Relaxed structures: Pbam PbZrO3(001) on P63/mmc YCuO2(11-20)

1 cell of PbZrO3(001) on 1 of YCuO2(11-20), with [100] along [1-100]; the film is strained by +3.6% and −3.9% in the plane and +0.7% along its normal. The learned potential PET-MAD placed the film on the substrate, for up to three pairs of terminations. DFT then relaxed up to 6 Å on each side of the interface, with the rest of the substrate held and the rest of the film rigid, and the same atoms of each slab alone.

The strained slab of Pbam PbZrO3(001) alone (72 O, 24 Pb and 24 Zr atoms), relaxed in r2SCAN+rVV10:
120
Lattice="6.0948 0 0 0 11.3472 0 0 0 38.4" pbc="T T F"
O 4.548 9.87 7.465
O 1.49 9.88 7.725
O 1.71 1.431 7.933
O 4.517 4.102 7.88
O 1.495 4.259 7.887
O 4.694 6.95 7.888
Zr 0.055 2.725 8.014
Zr 3.082 5.713 8.013
Zr 6.022 8.616 7.99
Zr 3.039 11.09 7.995
O 1.488 7.051 8.095
O 4.642 1.298 8.15
Pb 3.092 2.75 9.4
Pb 0.087 5.681 9.445
O 0.097 2.877 9.946
O 3.085 5.525 9.944
O 5.857 8.729 9.945
O 3.288 10.968 9.96
Pb 5.806 0.073 10.067
Pb 2.928 8.338 10.29
O 1.411 6.96 11.737
O 4.703 1.243 11.81
O 1.563 1.383 11.883
O 4.336 7.199 11.897
Zr 6.065 2.809 12.047
Zr 6.086 8.408 12.034
O 1.6 9.767 12.05
Zr 2.966 11.336 12.049
Zr 3.092 5.541 12.054
O 4.581 4.199 12.285
O 1.519 4.2 12.387
O 4.571 9.871 12.386
O 3.209 0.274 14.096
O 0.162 2.448 14.096
Pb 2.709 2.794 14.097
Pb 0.34 5.607 14.095
O 2.885 5.942 14.096
O 5.933 8.126 14.096
Pb 3.387 8.463 14.094
Pb 5.757 11.275 14.095
O 1.52 4.2 15.808
O 4.569 9.869 15.806
O 4.565 4.191 15.985
O 1.521 9.874 15.988
Zr 6.04 2.795 16.154
Zr 3.102 5.599 16.155
Zr 0.054 8.469 16.155
Zr 2.993 11.273 16.155
O 4.739 1.243 16.393
O 1.692 1.478 16.394
O 1.359 6.921 16.391
O 4.406 7.147 16.393
Pb 5.79 0.016 18.223
Pb 2.742 2.707 18.22
O 0.3 3.086 18.222
O 2.746 5.31 18.222
Pb 0.306 5.686 18.221
Pb 3.357 8.382 18.222
O 5.793 8.758 18.223
O 3.348 10.983 18.223
O 4.742 1.241 20.054
O 1.693 1.479 20.051
O 1.355 6.917 20.054
O 4.401 7.152 20.056
Zr 6.041 2.795 20.29
Zr 3.101 5.598 20.289
Zr 0.055 8.47 20.289
Zr 2.993 11.273 20.29
O 4.565 4.192 20.456
O 1.524 9.873 20.461
O 1.519 4.2 20.64
O 4.571 9.871 20.639
O 3.209 0.274 22.349
O 0.162 2.448 22.349
Pb 2.709 2.794 22.35
Pb 0.34 5.607 22.348
O 2.885 5.942 22.349
O 5.933 8.126 22.348
Pb 3.387 8.463 22.347
Pb 5.757 11.275 22.348
O 1.52 4.2 24.061
O 4.569 9.869 24.059
O 4.565 4.191 24.238
O 1.521 9.874 24.241
Zr 6.04 2.795 24.407
Zr 3.102 5.599 24.408
Zr 0.054 8.469 24.408
Zr 2.993 11.273 24.407
O 4.739 1.243 24.646
O 1.692 1.478 24.646
O 1.359 6.921 24.643
O 4.406 7.147 24.646
O 2.729 5.192 26.445
Pb 0.304 5.676 26.449
Pb 3.354 8.398 26.45
O 5.777 8.877 26.445
Pb 5.822 0.051 26.457
Pb 2.775 2.673 26.455
O 0.285 2.966 26.531
O 3.335 11.101 26.532
O 1.515 7.127 27.95
O 4.563 6.94 27.951
O 4.979 1.029 28.479
O 1.932 1.692 28.478
Zr 3.102 5.651 28.46
Zr 0.055 8.417 28.46
Zr 5.998 2.893 28.608
Zr 2.951 11.176 28.609
O 4.3 3.998 28.743
O 1.253 10.07 28.747
O 1.233 4.524 28.979
O 4.282 9.544 28.977
O 2.858 6.412 30.393
O 5.902 7.659 30.393
Pb 5.638 0.181 30.536
Pb 2.59 2.54 30.531
O 3.291 0.393 30.564
O 0.244 2.329 30.564
Pb 0.781 5.713 30.918
Pb 3.826 8.359 30.919

The interface (22 Cu, 116 O, 24 Pb, 22 Y and 24 Zr atoms), relaxed in r2SCAN+rVV10:
208
Lattice="6.0948 0 0 0 11.3472 0 0 0 56" pbc="T T F"
O 4.213 1.042 6.859
O 4.219 4.618 6.869
Y 6.092 5.678 6.925
O 1.883 6.714 6.861
O 1.874 10.29 6.872
Y 6.092 11.343 6.928
Cu 4.247 2.83 6.965
Cu 1.859 8.502 6.968
Y 3.046 0 8.428
Y 3.046 5.668 8.428
O 0.992 1.038 8.525
O 0.99 4.637 8.526
O 5.099 6.71 8.527
O 5.1 10.308 8.531
Cu 0.941 2.838 8.566
Cu 5.145 8.509 8.571
Y 0 0.001 10.32
O 4.061 1.022 10.274
Cu 4.072 2.836 10.259
O 4.062 4.65 10.277
Y 6.094 5.674 10.319
O 2.033 6.694 10.274
Cu 2.027 8.509 10.258
O 2.033 10.323 10.275
Y 3.047 0 12.037
O 1.016 1.024 12.037
Cu 1.016 2.837 12.037
O 1.016 4.649 12.037
Y 3.047 5.674 12.037
O 5.079 6.698 12.037
Cu 5.079 8.51 12.037
O 5.079 10.323 12.037
Y 0 0 13.796
O 4.063 1.024 13.796
Cu 4.063 2.837 13.796
O 4.063 4.649 13.796
Y 0 5.674 13.796
O 2.032 6.698 13.796
Cu 2.032 8.51 13.796
O 2.032 10.323 13.796
Y 3.047 0 15.556
O 1.016 1.024 15.556
Cu 1.016 2.837 15.556
O 1.016 4.649 15.556
Y 3.047 5.674 15.556
O 5.079 6.698 15.556
Cu 5.079 8.51 15.556
O 5.079 10.323 15.556
Y 0 0 17.315
O 4.063 1.024 17.315
Cu 4.063 2.837 17.315
O 4.063 4.649 17.315
Y 0 5.674 17.315
O 2.032 6.698 17.315
Cu 2.032 8.51 17.315
O 2.032 10.323 17.315
Y 3.047 0 19.075
O 1.016 1.024 19.075
Cu 1.016 2.837 19.075
O 1.016 4.649 19.075
Y 3.047 5.674 19.075
O 5.079 6.698 19.075
Cu 5.079 8.51 19.075
O 5.079 10.323 19.075
Y 0 0.001 20.845
O 4.07 1.033 20.819
Cu 4.078 2.838 20.833
O 4.073 4.642 20.819
Y 0.001 5.676 20.847
O 2.026 6.706 20.822
Cu 2.021 8.511 20.836
O 2.024 10.316 20.822
Y 3.045 0.006 22.568
O 0.978 1.028 22.627
Cu 0.968 2.837 22.612
O 0.981 4.647 22.623
Y 3.048 5.671 22.569
O 5.112 6.701 22.628
Cu 5.122 8.51 22.611
O 5.108 10.319 22.617
O 3.991 0.989 24.32
Cu 4.011 2.818 24.264
O 4.002 4.654 24.298
O 2.106 6.661 24.316
Cu 2.08 8.492 24.263
O 2.093 10.329 24.294
Y 0.009 5.677 24.425
Y 6.084 11.338 24.417
O 1.267 4.341 25.84
O 4.81 10.026 25.845
O 1.33 1.212 25.934
O 4.732 6.894 25.932
Zr 3.06 5.603 26.101
Zr 3.02 11.275 26.102
Zr 0.033 2.803 26.511
Zr 6.037 8.479 26.513
O 4.512 4.108 26.734
O 1.563 9.775 26.725
O 4.639 1.338 26.782
O 1.41 6.997 26.759
O 2.767 5.334 28.302
O 3.303 10.995 28.304
Pb 5.697 0.002 28.395
O 0.44 2.893 28.402
Pb 3.277 2.93 28.376
Pb 0.371 5.672 28.389
Pb 2.794 8.606 28.38
O 5.629 8.566 28.403
O 4.636 1.351 30.082
O 1.418 7.012 30.09
Zr 3.057 5.661 30.396
Zr 3.011 11.335 30.399
O 1.546 1.348 30.49
Zr 0.081 2.755 30.477
O 4.383 4.061 30.464
O 4.503 7.04 30.493
Zr 5.987 8.425 30.478
O 1.698 9.723 30.461
O 4.702 9.992 30.747
O 1.379 4.306 30.753
O 3.336 0.277 32.5
O 5.781 2.501 32.5
Pb 3.342 2.877 32.499
Pb 0.298 5.573 32.5
O 2.734 5.949 32.501
O 0.289 8.174 32.501
Pb 2.73 8.554 32.501
Pb 5.778 11.245 32.498
O 4.39 4.107 34.332
O 1.342 4.343 34.334
O 1.683 9.779 34.332
O 4.729 10.017 34.329
Zr 0.042 2.789 34.567
Zr 3.09 5.661 34.567
Zr 6.028 8.464 34.568
Zr 2.982 11.334 34.568
O 1.506 1.383 34.735
O 4.559 7.063 34.739
O 4.555 1.391 34.918
O 1.512 7.061 34.917
Pb 3.376 2.798 36.626
O 5.92 3.133 36.627
O 2.874 5.317 36.627
Pb 0.328 5.653 36.625
Pb 2.697 8.466 36.626
O 0.15 8.812 36.627
O 3.197 10.986 36.627
Pb 5.744 11.332 36.628
O 4.555 1.391 38.339
O 1.51 7.059 38.337
O 1.505 1.382 38.516
O 4.557 7.065 38.519
Zr 0.042 2.79 38.686
Zr 3.09 5.66 38.686
Zr 6.029 8.463 38.686
Zr 2.98 11.333 38.685
O 4.394 4.112 38.922
O 1.347 4.338 38.924
O 1.68 9.781 38.924
O 4.728 10.016 38.924
O 3.336 0.277 40.753
O 5.781 2.501 40.752
Pb 3.342 2.877 40.752
Pb 0.298 5.573 40.753
O 2.734 5.949 40.754
O 0.289 8.174 40.753
Pb 2.73 8.554 40.753
Pb 5.778 11.245 40.751
O 4.39 4.107 42.585
O 1.342 4.343 42.587
O 1.683 9.779 42.585
O 4.729 10.017 42.581
Zr 0.042 2.789 42.82
Zr 3.09 5.661 42.82
Zr 6.028 8.464 42.821
Zr 2.982 11.334 42.821
O 1.506 1.383 42.987
O 4.559 7.063 42.992
O 4.555 1.391 43.17
O 1.512 7.061 43.17
Pb 0.323 5.662 44.85
Pb 3.373 2.794 44.853
O 5.946 3.149 44.883
O 2.899 5.299 44.882
Pb 2.693 8.464 44.863
O 0.132 8.829 44.881
O 3.178 10.968 44.882
Pb 5.739 11.337 44.864
O 4.547 1.396 46.424
O 1.501 7.052 46.419
O 1.5 1.375 46.82
O 4.552 7.07 46.813
Zr 0.018 2.777 46.95
Zr 3.066 5.674 46.949
Zr 6.049 8.449 46.948
Zr 3.001 11.346 46.949
O 4.246 4.011 47.264
O 1.2 4.437 47.27
O 1.847 9.661 47.259
O 4.894 10.132 47.257
O 3.434 0.506 48.926
O 5.675 2.259 48.923
O 2.632 6.196 48.924
O 0.382 7.939 48.925
Pb 3.515 2.792 49.121
Pb 0.474 5.653 49.127
Pb 2.542 8.474 49.141
Pb 5.599 11.326 49.132

The strained slab of Pbam PbZrO3(001) alone (72 O, 24 Pb and 24 Zr atoms), relaxed in r2SCAN+rVV10:
120
Lattice="6.0948 0 0 0 11.3472 0 0 0 38.4" pbc="T T F"
O 1.53 9.882 7.615
O 4.577 9.919 7.62
O 1.681 1.454 7.915
O 4.553 4.163 7.927
O 1.508 4.288 7.929
O 4.73 7 7.916
Zr 0.058 2.701 8.045
Zr 3.108 5.753 8.046
Zr 6.068 8.662 8.018
Zr 3.019 11.139 8.018
O 4.573 1.372 8.117
O 1.528 7.082 8.118
Pb 3.12 2.793 9.406
Pb 0.078 5.662 9.407
O 0.078 2.886 9.981
O 3.127 5.567 9.982
O 0.066 8.765 9.995
O 3.111 11.035 9.995
Pb 5.759 0.055 10.261
Pb 2.714 8.4 10.264
O 4.476 1.452 11.741
O 1.429 7 11.74
O 1.303 1.219 12.006
O 4.351 7.234 12.006
Zr 2.943 0.071 12.081
Zr 6.077 2.852 12.072
Zr 3.03 5.602 12.072
Zr 5.992 8.383 12.082
O 1.789 9.691 12.202
O 4.835 10.108 12.201
O 1.461 4.223 12.378
O 4.508 4.23 12.378
O 3.336 0.278 14.133
O 5.782 2.502 14.133
Pb 3.342 2.879 14.132
Pb 0.299 5.574 14.133
O 2.734 5.95 14.134
O 0.289 8.175 14.134
Pb 2.731 8.555 14.134
Pb 5.778 11.247 14.131
O 4.391 4.109 15.965
O 1.342 4.344 15.967
O 1.683 9.781 15.965
O 4.729 10.019 15.962
Zr 0.042 2.79 16.201
Zr 3.091 5.662 16.2
Zr 6.029 8.465 16.201
Zr 2.982 11.335 16.201
O 1.507 1.384 16.368
O 4.559 7.065 16.372
O 4.555 1.392 16.551
O 1.513 7.063 16.55
Pb 3.376 2.8 18.259
O 5.921 3.134 18.26
O 2.874 5.318 18.26
Pb 0.329 5.655 18.258
Pb 2.698 8.468 18.259
O 0.151 8.814 18.26
O 3.198 10.988 18.26
Pb 5.745 11.334 18.261
O 4.556 1.392 19.972
O 1.51 7.061 19.97
O 1.506 1.383 20.149
O 4.557 7.067 20.152
Zr 0.043 2.792 20.319
Zr 3.09 5.661 20.319
Zr 6.029 8.465 20.319
Zr 2.981 11.335 20.318
O 4.394 4.113 20.555
O 1.347 4.34 20.557
O 1.681 9.782 20.557
O 4.728 10.017 20.558
O 3.336 0.278 22.386
O 5.782 2.502 22.386
Pb 3.342 2.879 22.385
Pb 0.299 5.574 22.386
O 2.734 5.95 22.387
O 0.289 8.175 22.387
Pb 2.731 8.555 22.387
Pb 5.778 11.247 22.384
O 4.391 4.109 24.218
O 1.342 4.344 24.22
O 1.683 9.781 24.218
O 4.729 10.019 24.214
Zr 0.042 2.79 24.453
Zr 3.091 5.662 24.453
Zr 6.029 8.465 24.454
Zr 2.982 11.335 24.454
O 1.507 1.384 24.62
O 4.559 7.065 24.625
O 4.555 1.392 24.803
O 1.513 7.063 24.803
Pb 3.373 2.796 26.486
O 5.946 3.15 26.516
O 2.9 5.3 26.515
Pb 0.324 5.664 26.483
Pb 2.694 8.465 26.496
O 0.132 8.83 26.515
O 3.178 10.969 26.515
Pb 5.739 11.338 26.497
O 4.547 1.397 28.057
O 1.501 7.053 28.053
O 4.553 7.071 28.446
O 1.501 1.376 28.453
Zr 3.002 0 28.582
Zr 0.019 2.779 28.583
Zr 3.066 5.676 28.582
Zr 6.049 8.45 28.581
O 4.247 4.013 28.898
O 1.201 4.438 28.903
O 1.847 9.662 28.892
O 4.895 10.133 28.89
O 3.435 0.507 30.559
O 5.676 2.26 30.556
O 2.632 6.198 30.557
O 0.383 7.94 30.558
Pb 3.515 2.793 30.754
Pb 0.475 5.655 30.76
Pb 2.543 8.475 30.774
Pb 5.599 11.327 30.766

The interface (22 Cu, 116 O, 24 Pb, 22 Y and 24 Zr atoms), relaxed in r2SCAN+rVV10:
208
Lattice="6.0948 0 0 0 11.3472 0 0 0 56" pbc="T T F"
O 4.213 1.042 6.709
O 4.219 4.618 6.719
O 1.883 6.714 6.711
O 1.874 10.29 6.722
Cu 4.247 2.83 6.815
Y 6.092 5.678 6.775
Cu 1.859 8.502 6.818
Y 6.092 11.343 6.778
Y 3.046 0 8.277
Y 3.046 5.668 8.278
O 0.992 1.038 8.375
Cu 0.941 2.838 8.416
O 0.99 4.637 8.375
O 5.099 6.71 8.376
Cu 5.145 8.509 8.42
O 5.1 10.308 8.38
O 4.061 1.022 10.123
Cu 4.072 2.836 10.109
O 4.062 4.65 10.126
O 2.033 6.694 10.123
Cu 2.027 8.509 10.107
O 2.033 10.323 10.125
Y 0 0.001 10.169
Y 6.094 5.674 10.169
Y 3.047 0 11.886
O 1.016 1.024 11.886
Cu 1.016 2.837 11.886
O 1.016 4.649 11.886
Y 3.047 5.674 11.886
O 5.079 6.698 11.886
Cu 5.079 8.51 11.886
O 5.079 10.323 11.886
Y 0 0 13.646
O 4.063 1.024 13.646
Cu 4.063 2.837 13.646
O 4.063 4.649 13.646
Y 0 5.674 13.646
O 2.032 6.698 13.646
Cu 2.032 8.51 13.646
O 2.032 10.323 13.646
Y 3.047 0 15.405
O 1.016 1.024 15.405
Cu 1.016 2.837 15.405
O 1.016 4.649 15.405
Y 3.047 5.674 15.405
O 5.079 6.698 15.405
Cu 5.079 8.51 15.405
O 5.079 10.323 15.405
Y 0 0 17.165
O 4.063 1.024 17.165
Cu 4.063 2.837 17.165
O 4.063 4.649 17.165
Y 0 5.674 17.165
O 2.032 6.698 17.165
Cu 2.032 8.51 17.165
O 2.032 10.323 17.165
Y 3.047 0 18.924
O 1.016 1.024 18.924
Cu 1.016 2.837 18.924
O 1.016 4.649 18.924
Y 3.047 5.674 18.924
O 5.079 6.698 18.924
Cu 5.079 8.51 18.924
O 5.079 10.323 18.924
Y 0.003 0.001 20.662
O 4.069 1.024 20.677
Cu 4.075 2.833 20.692
O 4.066 4.642 20.68
Y 6.09 5.675 20.664
O 2.025 6.691 20.69
Cu 2.018 8.503 20.695
O 2.025 10.313 20.672
O 1.01 1.038 22.445
Cu 0.976 2.833 22.444
O 5.074 6.705 22.445
Cu 5.102 8.499 22.426
O 5.093 10.295 22.438
O 0.984 4.632 22.465
Y 3.047 5.658 22.475
Y 3.044 11.344 22.468
O 4.129 0.988 24.133
Cu 4.108 2.808 24.142
O 4.121 4.632 24.145
Y 6.094 5.657 24.126
Cu 1.978 8.467 24.135
O 1.965 10.283 24.095
Y 6.088 11.303 24.112
O 1.977 6.649 24.166
Pb 2.905 5.494 26.173
Pb 3.132 11.143 26.179
O 0.451 5.12 26.263
O 5.782 10.893 26.274
Pb 0.386 2.803 26.376
O 2.651 3.109 26.361
O 3.449 8.848 26.359
Pb 5.668 8.497 26.54
O 4.584 6.867 28.094
O 1.497 7.064 28.118
O 4.284 1.008 28.249
O 1.23 1.595 28.211
Zr 3.183 2.736 28.295
O 4.903 3.867 28.281
Zr 0.031 5.575 28.346
Zr 2.975 8.397 28.337
Zr 0.055 11.25 28.334
O 1.739 10.033 28.42
O 4.911 9.543 28.576
O 1.734 4.269 28.773
Pb 0.42 2.738 30.344
O 5.963 0.172 30.4
O 2.939 2.384 30.41
O 0.154 5.844 30.408
O 3.263 8.128 30.402
Pb 3.41 11.316 30.378
Pb 2.752 5.551 30.491
Pb 5.783 8.424 30.493
O 1.56 4.148 32.125
O 4.605 9.827 32.127
O 4.606 4.154 32.307
O 1.555 9.818 32.304
Zr 3.14 2.749 32.474
Zr 6.079 5.552 32.474
Zr 3.03 8.422 32.473
Zr 0.092 11.226 32.474
O 4.444 1.2 32.71
O 1.397 1.427 32.712
O 1.73 6.87 32.712
O 4.778 7.105 32.713
Pb 0.348 2.662 34.541
O 2.784 3.038 34.542
O 0.339 5.263 34.542
Pb 2.78 5.643 34.542
Pb 5.828 8.334 34.539
O 3.385 8.713 34.541
O 5.831 10.937 34.541
Pb 3.392 11.313 34.54
O 4.44 1.196 36.373
O 1.392 1.431 36.375
O 1.733 6.868 36.373
O 4.779 7.106 36.37
Zr 3.14 2.75 36.608
Zr 6.078 5.553 36.609
Zr 3.032 8.422 36.609
Zr 0.092 11.225 36.608
O 4.609 4.152 36.78
O 1.556 9.819 36.776
O 1.562 4.15 36.958
O 4.605 9.826 36.959
O 5.97 0.222 38.668
O 2.924 2.406 38.667
Pb 0.378 2.742 38.666
Pb 2.747 5.555 38.667
O 0.2 5.901 38.668
O 3.247 8.075 38.668
Pb 5.794 8.421 38.669
Pb 3.426 11.234 38.667
O 1.56 4.148 40.378
O 4.605 9.827 40.38
O 4.606 4.154 40.56
O 1.555 9.818 40.557
Zr 3.14 2.749 40.727
Zr 6.079 5.552 40.727
Zr 3.03 8.422 40.726
Zr 0.092 11.226 40.727
O 4.444 1.2 40.962
O 1.397 1.427 40.965
O 1.73 6.87 40.965
O 4.778 7.105 40.965
Pb 0.348 2.662 42.794
O 2.784 3.038 42.795
O 0.339 5.263 42.794
Pb 2.78 5.643 42.794
Pb 5.828 8.334 42.792
O 3.385 8.713 42.794
O 5.831 10.937 42.793
Pb 3.392 11.313 42.792
O 4.44 1.196 44.626
O 1.392 1.431 44.628
O 1.733 6.868 44.626
O 4.779 7.106 44.622
Zr 3.177 2.802 44.835
Zr 0.13 11.177 44.833
O 4.717 4.088 44.932
Zr 0.032 5.602 44.856
Zr 3.079 8.377 44.856
O 1.664 9.885 44.929
O 1.572 4.134 45.209
O 4.617 9.841 45.209
Pb 3.43 11.135 46.744
Pb 0.377 2.856 46.751
O 6.065 0.185 46.93
O 3.031 2.442 46.929
O 6.044 5.663 46.952
O 2.991 8.305 46.952
Pb 6.007 8.459 47.449
Pb 2.966 5.527 47.455
O 1.513 4.103 48.723
O 4.556 9.869 48.728
Zr 0.076 0.077 48.902
Zr 3.126 2.553 48.902
Zr 6.041 5.506 48.88
Zr 2.99 8.474 48.878
O 4.438 4.227 49.011
O 1.61 6.884 49.023
O 4.657 7.088 49.014
O 1.384 9.745 49.002
O 1.561 1.331 49.295
O 4.607 1.294 49.299

The strained slab of Pbam PbZrO3(001) alone (72 O, 24 Pb and 24 Zr atoms), relaxed in r2SCAN+rVV10:
120
Lattice="6.0948 0 0 0 11.3472 0 0 0 38.4" pbc="T T F"
Pb 0.499 2.743 7.661
Pb 2.59 5.549 7.655
Pb 5.642 8.416 7.659
Pb 3.542 11.217 7.664
O 2.668 3.275 7.852
O 0.42 5.02 7.852
O 3.469 8.939 7.851
O 5.713 10.692 7.851
O 4.267 1.086 9.516
O 1.22 1.529 9.513
O 1.883 6.747 9.519
O 4.93 7.213 9.52
Zr 3.099 2.759 9.821
Zr 6.085 5.53 9.821
Zr 3.038 8.431 9.82
Zr 0.051 11.205 9.82
O 4.589 4.149 9.948
O 1.539 9.811 9.941
O 1.539 4.139 10.324
O 4.586 9.823 10.321
O 5.962 0.234 11.885
O 2.916 2.38 11.885
Pb 0.364 2.744 11.917
Pb 2.724 5.546 11.912
O 0.178 5.912 11.886
O 3.224 8.051 11.885
Pb 5.771 8.417 11.912
Pb 3.414 11.22 11.917
O 1.544 4.142 13.598
O 4.589 9.821 13.601
O 4.591 4.148 13.781
O 1.539 9.812 13.778
Zr 3.124 2.743 13.948
Zr 6.063 5.546 13.947
Zr 3.014 8.416 13.947
Zr 0.077 11.22 13.948
O 4.428 1.194 14.184
O 1.381 1.421 14.186
O 1.714 6.864 14.186
O 4.762 7.099 14.186
Pb 0.332 2.656 16.015
O 2.768 3.032 16.016
O 0.323 5.257 16.015
Pb 2.765 5.637 16.015
Pb 5.812 8.328 16.013
O 3.37 8.707 16.015
O 5.816 10.931 16.014
Pb 3.376 11.307 16.014
O 4.425 1.19 17.847
O 1.376 1.425 17.849
O 1.717 6.862 17.847
O 4.763 7.1 17.843
Zr 3.125 2.744 18.082
Zr 6.062 5.547 18.083
Zr 3.016 8.416 18.082
Zr 0.076 11.219 18.082
O 1.54 9.812 18.249
O 4.593 4.146 18.253
O 1.546 4.144 18.432
O 4.589 9.821 18.432
O 5.955 0.216 20.141
O 2.908 2.4 20.141
Pb 0.362 2.736 20.14
Pb 2.732 5.549 20.141
O 0.184 5.895 20.141
O 3.232 8.069 20.141
Pb 5.779 8.415 20.142
Pb 3.41 11.228 20.14
O 1.544 4.142 21.851
O 4.589 9.821 21.853
O 4.591 4.148 22.034
O 1.539 9.812 22.03
Zr 3.124 2.743 22.2
Zr 6.063 5.546 22.2
Zr 3.014 8.416 22.199
Zr 0.077 11.22 22.201
O 4.428 1.194 22.436
O 1.381 1.421 22.438
O 1.714 6.864 22.438
O 4.762 7.099 22.439
Pb 0.332 2.656 24.268
O 2.768 3.032 24.268
O 0.323 5.257 24.268
Pb 2.765 5.637 24.268
Pb 5.812 8.328 24.265
O 3.37 8.707 24.267
O 5.816 10.931 24.267
Pb 3.376 11.307 24.266
O 4.425 1.19 26.099
O 1.376 1.425 26.102
O 1.717 6.862 26.099
O 4.763 7.1 26.096
Zr 3.162 2.796 26.309
Zr 0.017 5.596 26.33
Zr 3.064 8.371 26.33
Zr 0.114 11.171 26.307
O 4.701 4.082 26.406
O 1.648 9.879 26.403
O 1.557 4.128 26.683
O 4.601 9.835 26.682
Pb 0.361 2.85 28.225
Pb 3.414 11.129 28.218
O 6.049 0.179 28.403
O 3.015 2.436 28.403
O 6.028 5.657 28.426
O 2.976 8.299 28.426
Pb 2.95 5.521 28.929
Pb 5.991 8.453 28.923
O 1.498 4.097 30.197
O 4.54 9.863 30.202
Zr 0.061 0.071 30.375
Zr 3.11 2.547 30.375
Zr 6.025 5.5 30.354
Zr 2.974 8.468 30.352
O 4.422 4.221 30.484
O 1.594 6.878 30.497
O 4.641 7.082 30.488
O 1.369 9.739 30.476
O 1.546 1.325 30.768
O 4.591 1.288 30.773
